Relaxed structures from a DFT study of gaseous GaMe2Et; name: ethyldimethylgallium

They can include metastable forms and fragments. An ion may have rearranged or come apart. Learned potentials proposed many of the starting structures.

The neutral form of GaMe2Et (4 C, 1 Ga and 11 H atoms, singlet), relaxed in ωB97X-D3(BJ):
16
pbc="F F F"
Ga -0.065 -0.597 0.148
C 1.838 -0.819 -0.327
H 2.314 0.12 -0.648
H 1.946 -1.556 -1.14
H 2.405 -1.216 0.532
C -1.086 -2.175 0.752
H -0.582 -2.66 1.605
H -2.116 -1.933 1.052
H -1.133 -2.927 -0.054
C -0.036 2.306 -0.476
C -0.939 1.17 0.016
H 0.369 2.095 -1.48
H 0.833 2.448 0.188
H -0.564 3.273 -0.534
H -1.362 1.411 1.009
H -1.822 1.061 -0.642

The cation of GaMe2Et (4 C, 1 Ga and 11 H atoms, charge +1, doublet), relaxed in ωB97X-D3(BJ):
16
pbc="F F F"
Ga 0.167 0.529 0.795
C -0.379 -0.696 2.175
H -0.782 -0.137 3.033
H -1.148 -1.385 1.797
H 0.489 -1.286 2.509
C 0.541 2.25 0.022
H 0.213 3.047 0.707
H 0.02 2.361 -0.941
H 1.624 2.35 -0.152
C -0.694 -0.976 -1.631
C 0.639 -0.905 -0.968
H -0.591 -1.648 -2.509
H -1.474 -1.424 -0.995
H -1.034 -0.007 -2.03
H 1.431 -0.308 -1.439
H 0.979 -1.765 -0.374

The anion of GaMe2Et (4 C, 1 Ga and 11 H atoms, charge -1, doublet), relaxed in ωB97X-D3(BJ):
16
pbc="F F F"
Ga -0.832 0.798 0.092
C -1.189 -0.235 1.814
H -2.045 -0.925 1.709
H -0.299 -0.837 2.084
H -1.403 0.443 2.659
C 0.803 1.993 0.331
H 0.647 2.746 1.123
H 1.058 2.53 -0.6
H 1.68 1.38 0.619
C 0.716 -1.395 -1.17
C -0.511 -0.514 -1.441
H 0.933 -2.129 -1.974
H 1.626 -0.781 -1.043
H 0.595 -1.971 -0.235
H -1.407 -1.147 -1.582
H -0.374 0.045 -2.386
